Relaxed crystal structures

Ti3Mo2Mn10Al5 (C2/m), relaxed in r2SCAN:
{"group": "I2/m", "cell": {"a": 9.666, "b": 6.114, "c": 9.697, "beta": 89.89}, "sites": [["Ti", "2a", 0, 0, 0], ["Ti", "4i", 0.4017, 0, 0.1995], ["Mo", "4i", 0.8008, 0, 0.399], ["Al", "2b", 0, 0.5, 0], ["Al", "4i", 0.9003, 0, 0.7053], ["Al", "4i", 0.3027, 0, 0.9029], ["Mn", "8j", 0.2025, 0.2546, 0.0979], ["Mn", "8j", 0.8957, 0.2504, 0.2002], ["Mn", "4h", 0, 0.2404, 0.5]]}
